Relaxed structures: Cmc21 WP2(021) on Fm-3m Ag(111)

4 cells of WP2(021) on 13 of Ag(111), with [1-12] along [2-31]; the film is strained by +0.2% and −1.1% in the plane and +0.4% along its normal. The learned potential PET-MAD placed the film on the substrate, for up to three pairs of terminations. DFT then relaxed up to 6 Å on each side of the interface, with the rest of the substrate held and the rest of the film rigid, and the same atoms of each slab alone.

The interface (65 Ag, 64 P and 32 W atoms), relaxed in r2SCAN+rVV10:
161
Lattice="-1.4434 7.5003 0 -11.5475 -5.0002 0 0 0 40.32" pbc="T T F"
Ag -11.546 -3.334 7.398
Ag -8.659 -3.334 7.398
Ag -10.103 -0.834 7.398
Ag -7.216 -0.834 7.398
Ag -4.329 -0.834 7.398
Ag -11.546 1.666 7.398
Ag -8.659 1.666 7.398
Ag -5.772 1.666 7.398
Ag -2.886 1.666 7.398
Ag -7.216 4.166 7.398
Ag -4.329 4.166 7.398
Ag -1.442 4.166 7.398
Ag -2.886 6.666 7.398
Ag -10.103 -2.504 9.757
Ag -7.216 -2.504 9.757
Ag -11.546 -0.004 9.757
Ag -8.659 -0.004 9.757
Ag -5.773 -0.004 9.757
Ag -2.886 -0.004 9.757
Ag -10.103 2.496 9.757
Ag -7.216 2.496 9.757
Ag -4.329 2.496 9.757
Ag -1.442 2.496 9.757
Ag -5.773 4.996 9.757
Ag -2.886 4.996 9.757
Ag -1.442 7.497 9.757
Ag -10.104 -4.167 12.107
Ag -11.547 -1.667 12.107
Ag -8.661 -1.667 12.107
Ag -5.774 -1.667 12.107
Ag -10.104 0.833 12.107
Ag -7.217 0.833 12.107
Ag -4.33 0.833 12.107
Ag -1.443 0.833 12.107
Ag -8.661 3.333 12.107
Ag -5.774 3.333 12.107
Ag -2.887 3.333 12.107
Ag -4.33 5.834 12.107
Ag -1.443 5.834 12.107
Ag -8.651 -3.273 14.437
Ag -11.564 1.637 14.388
Ag -8.638 1.637 14.4
Ag -4.38 4.137 14.429
Ag -1.465 4.135 14.416
Ag -7.237 4.193 14.447
Ag -2.904 6.681 14.403
Ag -11.532 -3.298 14.495
Ag -10.069 -0.841 14.452
Ag -4.321 -0.804 14.527
Ag -5.732 1.642 14.456
Ag -2.842 1.646 14.522
Ag -7.177 -0.823 14.567
Ag -10.12 2.515 16.557
Ag -7.202 2.501 16.646
Ag -2.913 5.019 16.623
Ag -11.556 -0.082 16.68
Ag -0.034 0.042 16.685
Ag -8.672 -0.027 16.849
Ag -4.268 2.47 16.8
Ag -5.84 5.076 16.819
Ag -10.094 -2.52 16.959
Ag -7.237 -2.453 16.977
Ag -2.892 0.008 17.018
Ag -1.436 2.493 17.044
Ag -5.788 0.084 17.077
P -7.141 4.024 18.906
P -4.226 5.344 18.898
P -1.375 6.609 18.935
P -10.03 2.786 18.953
P -12.066 -0.418 19.133
P -6.297 1.961 19.126
P -3.421 3.288 19.112
P -9.164 0.758 19.16
P -9.627 -2.236 20.308
P -6.73 -0.989 20.348
P -3.852 0.265 20.311
P -0.96 1.52 20.356
W -11.787 2.945 20.634
W -8.9 4.193 20.605
W -6.013 5.437 20.598
W -3.138 6.707 20.619
W -4.755 2.445 21.042
W -1.864 3.696 21.04
W -10.53 -0.055 21.061
W -7.641 1.191 21.072
P -12.658 0.944 21.845
P -9.766 2.194 21.849
P -6.875 3.443 21.836
P -3.996 4.692 21.832
P -11.56 -1.639 22.684
P -8.674 -0.398 22.69
P -5.782 0.855 22.688
P -2.905 2.112 22.68
P -10.748 -3.606 22.893
P -7.857 -2.362 22.885
P -4.969 -1.113 22.879
P -2.087 0.148 22.889
P -12.686 0.984 24.005
P -9.796 2.236 24.007
P -6.908 3.486 23.999
P -4.024 4.735 23.997
W -10.497 -0.133 24.333
W -7.61 1.117 24.333
W -4.723 2.367 24.333
W -1.836 3.617 24.333
W -9.253 -3.089 24.802
W -6.366 -1.839 24.802
W -3.479 -0.588 24.802
W -0.592 0.662 24.802
P -11.376 -2.106 25.581
P -8.49 -0.856 25.581
P -5.603 0.394 25.581
P -2.716 1.644 25.581
P -11.729 2.805 26.405
P -8.842 4.055 26.405
P -5.955 5.305 26.405
P -3.069 6.555 26.405
P -10.893 0.837 26.604
P -8.006 2.087 26.604
P -5.12 3.337 26.604
P -2.233 4.587 26.604
P -11.391 -2.063 27.73
P -8.504 -0.813 27.73
P -5.617 0.437 27.73
P -2.73 1.687 27.73
W -9.212 -3.181 28.055
W -6.325 -1.931 28.055
W -3.438 -0.681 28.055
W -0.551 0.569 28.055
W -12.317 0.169 28.513
W -9.43 1.419 28.513
W -6.543 2.669 28.513
W -3.656 3.919 28.513
P -11.544 2.376 29.386
P -8.657 3.626 29.386
P -5.77 4.876 29.386
P -2.883 6.126 29.386
P -10.432 -0.237 30.05
P -7.545 1.013 30.05
P -4.658 2.263 30.05
P -1.771 3.513 30.05
P -9.609 -2.202 30.281
P -6.722 -0.952 30.281
P -3.835 0.298 30.281
P -0.948 1.548 30.281
W -12.245 -0.002 31.619
W -9.358 1.248 31.619
P -11.572 2.427 31.615
W -6.471 2.499 31.619
P -8.686 3.677 31.615
W -3.584 3.748 31.619
P -5.799 4.927 31.615
P -2.912 6.177 31.615
W -11.052 -2.821 32.079
W -8.165 -1.571 32.079
W -5.278 -0.321 32.079
W -2.392 0.929 32.079
P -10.261 -0.66 32.969
P -7.374 0.59 32.969
P -4.487 1.84 32.969
P -1.6 3.09 32.969

The strained slab of Cmc21 WP2(021) alone (64 P and 32 W atoms), relaxed in r2SCAN+rVV10:
96
Lattice="-1.4434 7.5003 0 -11.5475 -5.0002 0 0 0 28" pbc="T T F"
P -4.471 5.813 6.837
P -7.2 4.049 7.045
P -1.322 6.582 7.065
P -9.105 0.598 7.243
P -9.959 2.633 7.188
P -12.055 -0.484 7.262
P -6.311 2.009 7.265
P -3.664 3.912 7.582
P -9.625 -2.219 8.562
P -6.723 -0.986 8.582
P -3.855 0.286 8.586
P -1.002 1.524 8.577
W -11.795 2.969 8.786
W -8.924 4.192 8.789
W -6.033 5.457 8.76
W -3.136 6.708 8.757
W -10.543 -0.028 9.223
W -7.648 1.219 9.231
W -4.77 2.503 9.238
W -1.895 3.747 9.247
P -12.646 0.975 10.013
P -9.78 2.221 10.019
P -6.903 3.447 10.011
P -4.001 4.716 10.07
P -11.545 -1.605 10.876
P -8.685 -0.371 10.872
P -5.818 0.874 10.878
P -2.913 2.133 10.858
P -10.754 -3.59 11.07
P -7.87 -2.343 11.07
P -4.986 -1.095 11.064
P -2.09 0.164 11.068
P -12.694 1 12.18
P -9.805 2.251 12.185
P -6.915 3.501 12.181
P -4.03 4.753 12.227
W -10.504 -0.119 12.523
W -7.617 1.131 12.523
W -4.73 2.381 12.523
W -1.843 3.631 12.523
W -9.26 -3.074 12.992
W -6.373 -1.824 12.992
W -3.486 -0.574 12.992
W -0.599 0.676 12.992
P -11.383 -2.092 13.77
P -8.496 -0.842 13.77
P -5.609 0.408 13.77
P -2.723 1.658 13.77
P -11.736 2.819 14.595
P -8.849 4.069 14.595
P -5.962 5.319 14.595
P -3.075 6.569 14.595
P -10.9 0.851 14.794
P -8.013 2.101 14.794
P -5.126 3.351 14.794
P -2.239 4.601 14.794
P -11.397 -2.049 15.919
P -8.511 -0.799 15.919
P -5.624 0.451 15.919
P -2.737 1.701 15.919
W -9.218 -3.167 16.245
W -6.331 -1.917 16.245
W -3.445 -0.667 16.245
W -0.558 0.583 16.245
W -12.323 0.183 16.703
W -9.436 1.433 16.703
W -6.55 2.683 16.703
W -3.663 3.933 16.703
P -11.55 2.39 17.576
P -8.663 3.64 17.576
P -5.777 4.89 17.576
P -2.89 6.14 17.576
P -10.438 -0.223 18.239
P -7.551 1.027 18.239
P -4.665 2.277 18.239
P -1.778 3.527 18.239
P -9.615 -2.188 18.471
P -6.729 -0.938 18.471
P -3.842 0.312 18.471
P -0.955 1.562 18.471
W -12.251 0.013 19.809
W -9.365 1.262 19.809
P -11.579 2.441 19.805
W -6.478 2.513 19.809
P -8.692 3.691 19.805
W -3.591 3.763 19.809
P -5.805 4.941 19.805
P -2.918 6.191 19.805
W -11.059 -2.807 20.269
W -8.172 -1.557 20.269
W -5.285 -0.307 20.269
W -2.398 0.943 20.269
P -10.268 -0.646 21.158
P -7.381 0.604 21.158
P -4.494 1.854 21.158
P -1.607 3.104 21.158
